Relaxed structures from a DFT study of the gas-phase reaction HCl + cyclo[OSiH2OSiH2] → HOSiH2OSiH2Cl; second reactant: a molecular model of a siloxane ring of two Si, surface modeled: silica

They can include metastable forms and fragments. Learned potentials proposed many of the starting structures.

A free molecule (1 Cl, 5 H, 2 O and 2 Si atoms, singlet), relaxed in ωB97X-D3(BJ):
10
pbc="F F F"
O -1.797 0.594 0.778
H -1.971 0.96 -0.096
Si -0.869 -0.756 0.857
H -0.899 -1.208 2.26
H -1.357 -1.793 -0.084
O 0.701 -0.434 0.471
Si 1.485 0.422 -0.66
H 2.543 -0.4 -1.28
H 2.015 1.68 -0.099
Cl 0.15 0.936 -2.149
